Relaxed structures from a DFT study of these cases:
- a 2-atom Ta cluster on bare Si(100), with buckled dimers (p(2×2))
- a single Ta adatom on bare Si(100), with buckled dimers (p(2×2))
- a 3-atom Ta cluster on bare Si(100), with buckled dimers (p(2×2))
- a 4-atom Ta cluster on bare Si(100), with buckled dimers (p(2×2))
- a 5-atom Ta cluster on bare Si(100), with buckled dimers (p(2×2))
- a 6-atom Ta cluster on bare Si(100), with buckled dimers (p(2×2))

They can include metastable forms and reference structures, such as a clean host or a free molecule. Learned potentials proposed many of the starting structures, and made any amorphous part.

A slab (H16Si56Ta5), relaxed in rev-vdW-DF2 with the first 32 atoms held:
77
Lattice="10.8715 0 0 0 10.8715 0 0 0 27.7" pbc="T T F"
H 0.814 0.798 2.007
H 6.227 0.815 2
H 1.92 1.904 2.007
H 7.338 1.927 2
H 3.515 3.532 2.007
H 8.969 3.509 2
H 4.622 4.638 2.007
H 10.08 4.621 2
H 6.25 6.233 2.007
H 0.791 6.251 2
H 7.356 7.34 2.007
H 1.903 7.362 2
H 3.533 8.945 2
H 8.951 8.968 2.007
H 4.644 10.056 2
H 10.057 10.074 2.007
Si 0 0 2.928
Si 5.436 0 2.928
Si 2.718 2.718 2.928
Si 8.154 2.718 2.928
Si 0 5.436 2.928
Si 5.436 5.436 2.928
Si 2.718 8.154 2.928
Si 8.154 8.154 2.928
Si 4.077 1.359 4.287
Si 9.513 1.359 4.287
Si 1.359 4.077 4.287
Si 6.795 4.077 4.287
Si 4.077 6.795 4.287
Si 9.513 6.795 4.287
Si 1.359 9.513 4.287
Si 6.795 9.513 4.287
Si 5.421 2.718 5.644
Si 2.737 5.432 5.644
Si 0 8.169 5.644
Si 8.158 10.853 5.644
Si 0.02 2.699 5.655
Si 8.13 5.46 5.654
Si 5.389 8.2 5.673
Si 2.76 10.829 5.673
Si 1.396 1.322 6.991
Si 6.713 1.273 6.982
Si 4.079 4.075 7.021
Si 9.511 4.079 6.988
Si 6.755 6.835 6.991
Si 1.445 6.877 6.982
Si 9.514 9.511 7.021
Si 4.075 9.514 7.188
Si 8.085 2.649 8.25
Si 0.069 5.504 8.25
Si 2.743 2.667 8.358
Si 5.412 5.487 8.358
Si 8.102 8.178 8.358
Si 0.052 10.847 8.358
Si 5.466 0.03 8.584
Si 2.689 8.124 8.584
Si 9.495 1.313 9.652
Si 1.405 4.095 9.652
Si 6.75 4.059 9.651
Si 9.53 6.84 9.651
Si 4.064 1.462 9.921
Si 4.091 6.692 9.92
Si 1.256 9.526 9.921
Si 6.897 9.499 9.92
Ta 9.512 4.077 10.174
Si 2.648 0.07 11.307
Si 5.072 3.229 11.27
Si 3.083 4.927 11.27
Si 5.506 8.084 11.31
Si 10.361 8.518 11.27
Si 8.663 10.507 11.27
Si 1.003 1.715 11.43
Si 7.151 6.439 11.427
Ta 9.488 2.068 12.082
Ta 0.65 4.102 12.082
Ta 7.505 4.051 12.082
Ta 9.539 6.086 12.082

A slab (H16Si56Ta5, net moment 1 μB), relaxed in PBEsol with the first 32 atoms held:
77
Lattice="10.8715 0 0 0 10.8715 0 0 0 27.7" pbc="T T F"
H 0.814 0.798 2.007
H 6.227 0.815 2
H 1.92 1.904 2.007
H 7.338 1.927 2
H 3.515 3.532 2.007
H 8.969 3.509 2
H 4.622 4.638 2.007
H 10.08 4.621 2
H 6.25 6.233 2.007
H 0.791 6.251 2
H 7.356 7.34 2.007
H 1.903 7.362 2
H 3.533 8.945 2
H 8.951 8.968 2.007
H 4.644 10.056 2
H 10.057 10.074 2.007
Si 0 0 2.928
Si 5.436 0 2.928
Si 2.718 2.718 2.928
Si 8.154 2.718 2.928
Si 0 5.436 2.928
Si 5.436 5.436 2.928
Si 2.718 8.154 2.928
Si 8.154 8.154 2.928
Si 4.077 1.359 4.287
Si 9.513 1.359 4.287
Si 1.359 4.077 4.287
Si 6.795 4.077 4.287
Si 4.077 6.795 4.287
Si 9.513 6.795 4.287
Si 1.359 9.513 4.287
Si 6.795 9.513 4.287
Si 0.022 2.711 5.611
Si 5.421 2.723 5.641
Si 8.142 5.462 5.611
Si 5.416 8.173 5.641
Si 8.166 10.85 5.642
Si 2.734 10.855 5.641
Si 2.686 5.462 5.659
Si 0.033 8.115 5.658
Si 1.37 1.352 6.944
Si 9.64 4.208 6.909
Si 6.786 6.81 6.944
Si 6.751 1.309 6.984
Si 4.037 4.078 6.953
Si 9.519 9.464 6.954
Si 1.404 6.834 7.136
Si 4.029 9.466 7.069
Si 8.233 2.802 8.06
Si 5.335 5.515 8.237
Si 0.085 10.763 8.236
Si 2.728 2.692 8.291
Si 8.133 8.158 8.294
Si 0.011 5.446 8.486
Si 5.373 10.806 8.468
Si 2.732 8.165 8.619
Si 9.584 1.152 9.593
Si 6.601 4.146 9.595
Si 3.947 1.326 9.786
Si 1.3 3.88 9.763
Si 9.318 6.73 9.768
Si 6.767 9.381 9.784
Ta 6.998 1.555 9.853
Si 4.252 6.797 9.853
Si 1.364 9.682 9.855
Ta 9.155 3.707 10.253
Si 3.336 4.743 10.562
Si 10.186 8.761 10.572
Si 0.513 2.059 11.119
Si 4.886 3.054 11.108
Si 7.496 5.947 11.131
Si 8.5 10.312 11.107
Si 2.358 0.438 11.339
Si 5.878 7.793 11.336
Ta 8.998 1.704 12.083
Ta 7.154 3.556 12.084
Ta 6.459 1.012 12.31

A slab (H16Si56Ta5, net moment 1 μB), relaxed in rev-vdW-DF2 with the first 32 atoms held:
77
Lattice="10.8715 0 0 0 10.8715 0 0 0 27.7" pbc="T T F"
H 0.814 0.798 2.007
H 6.227 0.815 2
H 1.92 1.904 2.007
H 7.338 1.927 2
H 3.515 3.532 2.007
H 8.969 3.509 2
H 4.622 4.638 2.007
H 10.08 4.621 2
H 6.25 6.233 2.007
H 0.791 6.251 2
H 7.356 7.34 2.007
H 1.903 7.362 2
H 3.533 8.945 2
H 8.951 8.968 2.007
H 4.644 10.056 2
H 10.057 10.074 2.007
Si 0 0 2.928
Si 5.436 0 2.928
Si 2.718 2.718 2.928
Si 8.154 2.718 2.928
Si 0 5.436 2.928
Si 5.436 5.436 2.928
Si 2.718 8.154 2.928
Si 8.154 8.154 2.928
Si 4.077 1.359 4.287
Si 9.513 1.359 4.287
Si 1.359 4.077 4.287
Si 6.795 4.077 4.287
Si 4.077 6.795 4.287
Si 9.513 6.795 4.287
Si 1.359 9.513 4.287
Si 6.795 9.513 4.287
Si 0.023 2.71 5.627
Si 8.14 5.464 5.626
Si 5.42 2.723 5.657
Si 2.686 5.464 5.672
Si 0.035 8.115 5.672
Si 5.414 8.175 5.658
Si 8.167 10.847 5.657
Si 2.737 10.853 5.656
Si 9.639 4.209 6.94
Si 1.37 1.345 6.97
Si 6.747 1.303 7.01
Si 4.035 4.082 6.981
Si 6.781 6.811 6.975
Si 9.524 9.462 6.982
Si 4.03 9.468 7.108
Si 1.408 6.836 7.166
Si 8.236 2.791 8.097
Si 2.719 2.691 8.323
Si 5.326 5.524 8.279
Si 8.137 8.146 8.329
Si 0.103 10.748 8.274
Si 0.008 5.453 8.535
Si 5.38 10.807 8.525
Si 2.73 8.17 8.678
Si 9.601 1.142 9.639
Si 6.594 4.155 9.648
Si 1.362 3.933 9.815
Si 9.389 6.822 9.834
Si 3.94 1.357 9.856
Ta 7.005 1.554 9.92
Si 4.218 6.76 9.924
Si 6.81 9.379 9.858
Si 1.302 9.633 9.933
Ta 9.146 3.691 10.332
Si 3.189 4.885 11.008
Si 0.523 2.088 11.134
Si 7.555 5.939 11.14
Si 10.363 8.583 11.126
Si 4.836 3.148 11.165
Si 8.624 10.244 11.16
Si 2.355 0.393 11.409
Si 5.859 7.779 11.408
Ta 9.011 1.675 12.163
Ta 7.13 3.553 12.17
Ta 6.441 0.99 12.353

A slab (H16Si56Ta6), relaxed in r2SCAN+rVV10 with the first 32 atoms held:
78
Lattice="10.8715 0 0 0 10.8715 0 0 0 27.7" pbc="T T F"
H 0.814 0.798 2.007
H 6.227 0.815 2
H 1.92 1.904 2.007
H 7.338 1.927 2
H 3.515 3.532 2.007
H 8.969 3.509 2
H 4.622 4.638 2.007
H 10.08 4.621 2
H 6.25 6.233 2.007
H 0.791 6.251 2
H 7.356 7.34 2.007
H 1.903 7.362 2
H 3.533 8.945 2
H 8.951 8.968 2.007
H 4.644 10.056 2
H 10.057 10.074 2.007
Si 0 0 2.928
Si 5.436 0 2.928
Si 2.718 2.718 2.928
Si 8.154 2.718 2.928
Si 0 5.436 2.928
Si 5.436 5.436 2.928
Si 2.718 8.154 2.928
Si 8.154 8.154 2.928
Si 4.077 1.359 4.287
Si 9.513 1.359 4.287
Si 1.359 4.077 4.287
Si 6.795 4.077 4.287
Si 4.077 6.795 4.287
Si 9.513 6.795 4.287
Si 1.359 9.513 4.287
Si 6.795 9.513 4.287
Si 2.714 0.017 5.645
Si 8.138 0.021 5.643
Si 5.461 2.697 5.642
Si 2.716 5.417 5.637
Si 10.858 8.148 5.637
Si 5.448 8.154 5.645
Si 10.836 2.759 5.655
Si 8.19 5.405 5.655
Si 1.33 1.382 6.935
Si 4.096 4.064 6.948
Si 6.814 6.77 6.935
Si 9.505 9.529 6.948
Si 1.228 6.66 6.998
Si 4.125 9.565 7.01
Si 6.859 1.42 7.072
Si 9.486 4.053 7.132
Si 2.662 8.1 8.086
Si 2.675 2.757 8.242
Si 8.194 8.109 8.24
Si 10.789 0.089 8.266
Si 5.524 5.354 8.266
Si 5.516 0.08 8.477
Si 8.161 2.726 8.608
Si 10.836 5.4 8.588
Si 4.232 6.698 9.616
Si 1.263 9.669 9.615
Si 3.788 1.335 9.696
Si 6.773 9.227 9.691
Si 9.61 1.312 9.866
Si 1.421 3.929 9.855
Si 6.748 4.176 9.866
Si 9.364 6.856 9.855
Ta 3.863 9.298 9.942
Ta 1.674 7.11 10.233
Ta 5.896 0.46 11.069
Si 5.048 2.933 11.086
Si 3.294 4.832 11.117
Si 10.268 8.729 11.115
Si 8.368 10.484 11.086
Si 2.157 0.578 11.258
Si 6.011 7.599 11.255
Si 0.389 2.348 11.369
Si 7.782 5.828 11.37
Ta 3.652 7.181 12.089
Ta 1.745 9.089 12.088
Ta 4.35 9.785 12.467

A slab (H16Si56Ta6), relaxed in r2SCAN+rVV10 with the first 32 atoms held:
78
Lattice="10.8715 0 0 0 10.8715 0 0 0 27.7" pbc="T T F"
H 0.814 0.798 2.007
H 6.227 0.815 2
H 1.92 1.904 2.007
H 7.338 1.927 2
H 3.515 3.532 2.007
H 8.969 3.509 2
H 4.622 4.638 2.007
H 10.08 4.621 2
H 6.25 6.233 2.007
H 0.791 6.251 2
H 7.356 7.34 2.007
H 1.903 7.362 2
H 3.533 8.945 2
H 8.951 8.968 2.007
H 4.644 10.056 2
H 10.057 10.074 2.007
Si 0 0 2.928
Si 5.436 0 2.928
Si 2.718 2.718 2.928
Si 8.154 2.718 2.928
Si 0 5.436 2.928
Si 5.436 5.436 2.928
Si 2.718 8.154 2.928
Si 8.154 8.154 2.928
Si 4.077 1.359 4.287
Si 9.513 1.359 4.287
Si 1.359 4.077 4.287
Si 6.795 4.077 4.287
Si 4.077 6.795 4.287
Si 9.513 6.795 4.287
Si 1.359 9.513 4.287
Si 6.795 9.513 4.287
Si 8.162 0.007 5.631
Si 5.442 2.698 5.635
Si 10.818 2.789 5.648
Si 10.869 8.149 5.632
Si 5.438 8.177 5.644
Si 2.696 0.031 5.659
Si 2.709 5.395 5.663
Si 8.175 5.418 5.654
Si 1.3 1.42 6.93
Si 6.789 6.773 6.94
Si 6.871 1.418 7.006
Si 4.053 3.987 7.003
Si 1.254 6.71 7.007
Si 9.528 9.523 6.959
Si 4.149 9.615 7.024
Si 9.486 4.097 7.137
Si 2.92 7.922 8.048
Si 5.52 5.296 8.241
Si 8.191 8.114 8.233
Si 10.82 0.092 8.267
Si 5.561 0.085 8.425
Si 2.606 2.7 8.373
Si 8.136 2.713 8.539
Si 10.843 5.466 8.596
Si 4.121 6.564 9.555
Si 6.799 9.283 9.662
Si 1.542 10.124 9.71
Si 9.543 1.314 9.825
Si 6.745 4.13 9.838
Si 3.416 1.095 9.935
Si 1.338 3.986 9.908
Si 9.36 6.9 9.859
Ta 4.038 9.279 10.043
Ta 1.613 7.468 10.19
Ta 5.794 0.632 10.916
Si 4.919 3.007 11.003
Si 5.931 7.405 10.959
Si 10.149 8.823 11.107
Si 8.294 10.503 11.123
Si 3.209 4.961 11.169
Si 7.754 5.786 11.341
Si 10.792 2.679 11.375
Si 1.526 0.923 11.52
Ta 3.594 7.437 12.022
Ta 1.567 9.285 12.159
Ta 3.748 10.648 12.338

A slab (H16Si56Ta6, net moment 2 μB), relaxed in r2SCAN+rVV10 with the first 32 atoms held:
78
Lattice="10.8715 0 0 0 10.8715 0 0 0 27.7" pbc="T T F"
H 0.814 0.798 2.007
H 6.227 0.815 2
H 1.92 1.904 2.007
H 7.338 1.927 2
H 3.515 3.532 2.007
H 8.969 3.509 2
H 4.622 4.638 2.007
H 10.08 4.621 2
H 6.25 6.233 2.007
H 0.791 6.251 2
H 7.356 7.34 2.007
H 1.903 7.362 2
H 3.533 8.945 2
H 8.951 8.968 2.007
H 4.644 10.056 2
H 10.057 10.074 2.007
Si 0 0 2.928
Si 5.436 0 2.928
Si 2.718 2.718 2.928
Si 8.154 2.718 2.928
Si 0 5.436 2.928
Si 5.436 5.436 2.928
Si 2.718 8.154 2.928
Si 8.154 8.154 2.928
Si 4.077 1.359 4.287
Si 9.513 1.359 4.287
Si 1.359 4.077 4.287
Si 6.795 4.077 4.287
Si 4.077 6.795 4.287
Si 9.513 6.795 4.287
Si 1.359 9.513 4.287
Si 6.795 9.513 4.287
Si 8.147 5.421 5.601
Si 5.437 8.123 5.637
Si 0.009 8.176 5.622
Si 8.188 10.862 5.641
Si 2.685 0.031 5.676
Si 0.014 2.71 5.672
Si 5.428 2.733 5.659
Si 2.733 5.407 5.651
Si 6.775 6.713 6.948
Si 6.888 1.427 6.981
Si 4.022 4.011 7.038
Si 9.536 4.142 6.977
Si 1.28 6.73 6.955
Si 4.026 9.452 6.97
Si 9.606 9.576 6.989
Si 1.376 1.41 7.098
Si 8.188 8.133 8.113
Si 5.303 0.192 8.184
Si 5.477 5.296 8.34
Si 8.289 2.813 8.429
Si 10.743 5.544 8.427
Si 2.545 8.021 8.387
Si 0.027 0.046 8.471
Si 2.692 2.766 8.54
Si 6.759 9.329 9.448
Si 1.171 4.161 9.74
Si 9.317 6.89 9.734
Si 4.313 6.705 9.8
Ta 4.15 9.35 9.762
Ta 6.998 1.097 9.937
Si 9.633 1.441 9.91
Si 6.805 4.05 9.884
Si 1.341 9.578 9.94
Ta 4.085 1.26 10.263
Si 7.347 6.19 10.821
Si 10.184 8.708 10.95
Si 2.681 5.495 10.987
Si 10.823 2.926 11.326
Si 8.052 9.917 11.321
Si 3.658 3.424 11.504
Ta 5.804 8.158 11.531
Si 1.867 1.604 11.714
Si 5.904 2.683 11.698
Ta 2.938 10.178 11.913
Si 3.362 7.562 12.013
Ta 5.668 0.001 12.067

A slab (H16Si56Ta6, net moment 1 μB), relaxed in r2SCAN+rVV10 with the first 32 atoms held:
78
Lattice="10.8715 0 0 0 10.8715 0 0 0 27.7" pbc="T T F"
H 0.814 0.798 2.007
H 6.227 0.815 2
H 1.92 1.904 2.007
H 7.338 1.927 2
H 3.515 3.532 2.007
H 8.969 3.509 2
H 4.622 4.638 2.007
H 10.08 4.621 2
H 6.25 6.233 2.007
H 0.791 6.251 2
H 7.356 7.34 2.007
H 1.903 7.362 2
H 3.533 8.945 2
H 8.951 8.968 2.007
H 4.644 10.056 2
H 10.057 10.074 2.007
Si 0 0 2.928
Si 5.436 0 2.928
Si 2.718 2.718 2.928
Si 8.154 2.718 2.928
Si 0 5.436 2.928
Si 5.436 5.436 2.928
Si 2.718 8.154 2.928
Si 8.154 8.154 2.928
Si 4.077 1.359 4.287
Si 9.513 1.359 4.287
Si 1.359 4.077 4.287
Si 6.795 4.077 4.287
Si 4.077 6.795 4.287
Si 9.513 6.795 4.287
Si 1.359 9.513 4.287
Si 6.795 9.513 4.287
Si 2.68 0.042 5.642
Si 5.437 2.728 5.635
Si 2.712 5.432 5.634
Si 0.001 8.143 5.634
Si 5.473 8.121 5.642
Si 8.168 10.868 5.636
Si 10.824 2.764 5.662
Si 8.195 5.393 5.662
Si 4.023 9.463 6.923
Si 1.313 1.415 6.978
Si 6.855 1.416 6.986
Si 4.084 4.094 6.971
Si 1.269 6.701 7.003
Si 6.847 6.753 6.978
Si 9.533 9.517 6.971
Si 9.52 4.088 7.167
Si 2.655 8.092 8.233
Si 5.434 10.869 8.173
Si 10.824 0.06 8.315
Si 2.64 2.825 8.294
Si 5.496 5.389 8.314
Si 8.26 8.076 8.295
Si 8.123 2.688 8.559
Si 0.02 5.457 8.601
Si 3.852 1.353 9.602
Si 4.12 6.75 9.627
Si 6.788 9.289 9.602
Si 1.314 9.556 9.627
Si 9.527 1.262 9.879
Si 1.448 4.058 9.908
Si 6.697 4.092 9.879
Si 9.493 6.885 9.909
Ta 3.999 9.436 10.131
Ta 6.357 0.923 10.352
Si 1.871 0.905 11.125
Si 6.34 7.308 11.125
Si 4.821 3.119 11.162
Si 3.248 5.109 11.206
Si 10.544 8.685 11.206
Si 8.553 10.258 11.162
Si 0.178 2.515 11.27
Si 7.95 5.615 11.271
Ta 4.254 0.666 12.078
Ta 4.043 7.539 12.055
Ta 2.102 9.48 12.056
Ta 6.1 9.691 12.077

A slab (H16Si56Ta6), relaxed in r2SCAN+rVV10 with the first 32 atoms held:
78
Lattice="10.8715 0 0 0 10.8715 0 0 0 27.7" pbc="T T F"
H 0.814 0.798 2.007
H 6.227 0.815 2
H 1.92 1.904 2.007
H 7.338 1.927 2
H 3.515 3.532 2.007
H 8.969 3.509 2
H 4.622 4.638 2.007
H 10.08 4.621 2
H 6.25 6.233 2.007
H 0.791 6.251 2
H 7.356 7.34 2.007
H 1.903 7.362 2
H 3.533 8.945 2
H 8.951 8.968 2.007
H 4.644 10.056 2
H 10.057 10.074 2.007
Si 0 0 2.928
Si 5.436 0 2.928
Si 2.718 2.718 2.928
Si 8.154 2.718 2.928
Si 0 5.436 2.928
Si 5.436 5.436 2.928
Si 2.718 8.154 2.928
Si 8.154 8.154 2.928
Si 4.077 1.359 4.287
Si 9.513 1.359 4.287
Si 1.359 4.077 4.287
Si 6.795 4.077 4.287
Si 4.077 6.795 4.287
Si 9.513 6.795 4.287
Si 1.359 9.513 4.287
Si 6.795 9.513 4.287
Si 2.713 0.015 5.642
Si 8.138 0.022 5.644
Si 5.463 2.697 5.644
Si 2.716 5.419 5.633
Si 10.859 8.147 5.633
Si 5.446 8.154 5.642
Si 10.835 2.76 5.656
Si 8.191 5.404 5.656
Si 1.33 1.381 6.937
Si 4.098 4.069 6.948
Si 6.813 6.77 6.937
Si 9.509 9.53 6.948
Si 1.232 6.664 6.994
Si 4.11 9.55 7.006
Si 6.862 1.422 7.081
Si 9.488 4.056 7.145
Si 2.652 8.087 8.119
Si 2.673 2.764 8.238
Si 8.199 8.109 8.238
Si 10.801 0.079 8.269
Si 5.515 5.365 8.268
Si 5.503 0.068 8.445
Si 8.164 2.729 8.626
Si 10.841 5.406 8.596
Si 4.214 6.698 9.634
Si 1.262 9.649 9.635
Si 3.819 1.339 9.67
Si 6.775 9.256 9.671
Si 9.632 1.306 9.876
Si 1.432 3.924 9.866
Si 6.742 4.197 9.876
Si 9.359 6.868 9.867
Ta 3.867 9.303 9.965
Ta 1.657 7.093 10.295
Ta 5.908 0.475 11.083
Si 5.058 2.945 11.083
Si 3.303 4.806 11.146
Si 10.241 8.74 11.146
Si 8.379 10.496 11.084
Si 2.237 0.536 11.242
Si 5.972 7.671 11.24
Si 0.447 2.298 11.356
Si 7.734 5.882 11.356
Ta 3.624 7.17 12.098
Ta 1.734 9.06 12.099
Ta 4.349 9.787 12.485

A slab (H16Si56Ta6, net moment 2 μB), relaxed in r2SCAN+rVV10 with the first 32 atoms held:
78
Lattice="10.8715 0 0 0 10.8715 0 0 0 27.7" pbc="T T F"
H 0.814 0.798 2.007
H 6.227 0.815 2
H 1.92 1.904 2.007
H 7.338 1.927 2
H 3.515 3.532 2.007
H 8.969 3.509 2
H 4.622 4.638 2.007
H 10.08 4.621 2
H 6.25 6.233 2.007
H 0.791 6.251 2
H 7.356 7.34 2.007
H 1.903 7.362 2
H 3.533 8.945 2
H 8.951 8.968 2.007
H 4.644 10.056 2
H 10.057 10.074 2.007
Si 0 0 2.928
Si 5.436 0 2.928
Si 2.718 2.718 2.928
Si 8.154 2.718 2.928
Si 0 5.436 2.928
Si 5.436 5.436 2.928
Si 2.718 8.154 2.928
Si 8.154 8.154 2.928
Si 4.077 1.359 4.287
Si 9.513 1.359 4.287
Si 1.359 4.077 4.287
Si 6.795 4.077 4.287
Si 4.077 6.795 4.287
Si 9.513 6.795 4.287
Si 1.359 9.513 4.287
Si 6.795 9.513 4.287
Si 2.73 5.411 5.65
Si 8.152 5.416 5.609
Si 5.44 8.124 5.639
Si 0.011 8.171 5.623
Si 8.184 10.864 5.638
Si 2.686 0.028 5.674
Si 0.01 2.712 5.673
Si 5.423 2.741 5.656
Si 6.88 1.43 6.976
Si 4.016 4.017 7.039
Si 9.541 4.143 7.002
Si 1.283 6.73 6.967
Si 6.782 6.716 6.953
Si 4.031 9.451 6.977
Si 9.601 9.57 6.981
Si 1.373 1.41 7.087
Si 8.185 8.144 8.124
Si 5.259 0.245 8.174
Si 5.474 5.306 8.339
Si 8.275 2.797 8.445
Si 2.562 8.027 8.393
Si 0.033 0.031 8.454
Si 2.682 2.76 8.524
Si 10.758 5.541 8.454
Si 6.779 9.336 9.486
Si 9.331 6.913 9.743
Si 1.173 4.136 9.77
Si 4.309 6.713 9.798
Ta 4.175 9.376 9.768
Ta 6.933 1.126 9.937
Si 9.619 1.389 9.917
Si 6.78 4.051 9.9
Si 1.363 9.576 9.92
Ta 4.071 1.294 10.277
Si 7.352 6.205 10.824
Si 2.708 5.489 11.01
Si 10.211 8.724 10.984
Si 10.796 2.901 11.345
Si 8.103 9.99 11.346
Ta 5.778 8.158 11.539
Si 5.868 2.695 11.743
Si 3.625 3.425 11.686
Si 1.886 1.664 11.8
Ta 2.939 10.205 11.922
Si 3.315 7.603 12.008
Ta 5.696 0.01 12.064

A slab (H16Si56Ta6, net moment 1 μB), relaxed in PBEsol with the first 32 atoms held:
78
Lattice="10.8715 0 0 0 10.8715 0 0 0 27.7" pbc="T T F"
H 0.814 0.798 2.007
H 6.227 0.815 2
H 1.92 1.904 2.007
H 7.338 1.927 2
H 3.515 3.532 2.007
H 8.969 3.509 2
H 4.622 4.638 2.007
H 10.08 4.621 2
H 6.25 6.233 2.007
H 0.791 6.251 2
H 7.356 7.34 2.007
H 1.903 7.362 2
H 3.533 8.945 2
H 8.951 8.968 2.007
H 4.644 10.056 2
H 10.057 10.074 2.007
Si 0 0 2.928
Si 5.436 0 2.928
Si 2.718 2.718 2.928
Si 8.154 2.718 2.928
Si 0 5.436 2.928
Si 5.436 5.436 2.928
Si 2.718 8.154 2.928
Si 8.154 8.154 2.928
Si 4.077 1.359 4.287
Si 9.513 1.359 4.287
Si 1.359 4.077 4.287
Si 6.795 4.077 4.287
Si 4.077 6.795 4.287
Si 9.513 6.795 4.287
Si 1.359 9.513 4.287
Si 6.795 9.513 4.287
Si 2.673 0.049 5.638
Si 5.433 2.731 5.632
Si 2.714 5.43 5.631
Si 5.479 8.115 5.638
Si 10.87 8.147 5.633
Si 8.171 10.865 5.632
Si 10.817 2.77 5.658
Si 8.2 5.387 5.658
Si 4.014 9.456 6.895
Si 1.306 1.425 6.971
Si 6.867 1.428 6.971
Si 4.086 4.096 6.973
Si 1.256 6.687 6.988
Si 6.856 6.748 6.971
Si 9.534 9.52 6.975
Si 9.52 4.09 7.173
Si 5.433 10.866 8.115
Si 2.647 8.087 8.205
Si 10.819 0.076 8.313
Si 2.629 2.835 8.292
Si 5.509 5.386 8.312
Si 8.269 8.066 8.294
Si 8.118 2.686 8.56
Si 0.02 5.457 8.607
Si 3.833 1.301 9.538
Si 6.74 9.276 9.542
Si 4.139 6.775 9.596
Si 1.339 9.578 9.595
Si 9.51 1.258 9.883
Si 1.465 4.074 9.914
Si 6.688 4.076 9.883
Si 9.508 6.901 9.914
Ta 4.025 9.461 10.033
Ta 6.365 0.936 10.301
Si 1.81 0.91 11.122
Si 4.793 3.098 11.124
Si 6.343 7.257 11.123
Si 8.529 10.238 11.122
Si 3.279 5.132 11.191
Si 10.564 8.718 11.188
Si 0.151 2.55 11.259
Si 7.977 5.592 11.258
Ta 4.233 0.652 11.999
Ta 4.036 7.572 12.01
Ta 2.129 9.479 12.012
Ta 6.085 9.676 12.002

A slab (H16Si56Ta6, net moment 1 μB), relaxed in rev-vdW-DF2 with the first 32 atoms held:
78
Lattice="10.8715 0 0 0 10.8715 0 0 0 27.7" pbc="T T F"
H 0.814 0.798 2.007
H 6.227 0.815 2
H 1.92 1.904 2.007
H 7.338 1.927 2
H 3.515 3.532 2.007
H 8.969 3.509 2
H 4.622 4.638 2.007
H 10.08 4.621 2
H 6.25 6.233 2.007
H 0.791 6.251 2
H 7.356 7.34 2.007
H 1.903 7.362 2
H 3.533 8.945 2
H 8.951 8.968 2.007
H 4.644 10.056 2
H 10.057 10.074 2.007
Si 0 0 2.928
Si 5.436 0 2.928
Si 2.718 2.718 2.928
Si 8.154 2.718 2.928
Si 0 5.436 2.928
Si 5.436 5.436 2.928
Si 2.718 8.154 2.928
Si 8.154 8.154 2.928
Si 4.077 1.359 4.287
Si 9.513 1.359 4.287
Si 1.359 4.077 4.287
Si 6.795 4.077 4.287
Si 4.077 6.795 4.287
Si 9.513 6.795 4.287
Si 1.359 9.513 4.287
Si 6.795 9.513 4.287
Si 5.433 2.732 5.646
Si 2.718 5.427 5.647
Si 10.867 8.15 5.647
Si 8.172 10.864 5.646
Si 2.678 0.043 5.651
Si 10.823 2.764 5.671
Si 8.196 5.391 5.671
Si 5.475 8.119 5.651
Si 4.02 9.46 6.933
Si 1.312 1.417 6.995
Si 6.861 1.421 6.994
Si 4.088 4.092 7.007
Si 1.266 6.698 7.01
Si 6.85 6.751 6.995
Si 9.531 9.52 7.008
Si 9.52 4.088 7.187
Si 5.436 10.87 8.179
Si 2.633 2.821 8.334
Si 2.651 8.088 8.258
Si 8.258 8.067 8.335
Si 10.828 0.071 8.354
Si 5.507 5.392 8.354
Si 8.119 2.683 8.586
Si 0.024 5.46 8.623
Si 3.837 1.313 9.621
Si 6.75 9.272 9.622
Si 4.134 6.768 9.659
Si 1.333 9.571 9.661
Si 9.527 1.275 9.93
Si 6.71 4.091 9.931
Si 1.448 4.069 9.951
Si 9.506 6.884 9.951
Ta 4.02 9.454 10.138
Ta 6.368 0.932 10.386
Si 4.824 3.122 11.207
Si 8.558 10.261 11.207
Si 1.807 0.955 11.27
Si 3.247 5.125 11.26
Si 6.388 7.242 11.268
Si 10.562 8.684 11.262
Si 0.116 2.597 11.357
Si 8.032 5.552 11.357
Ta 4.246 0.668 12.106
Ta 4.046 7.556 12.097
Ta 2.12 9.483 12.098
Ta 6.103 9.681 12.106
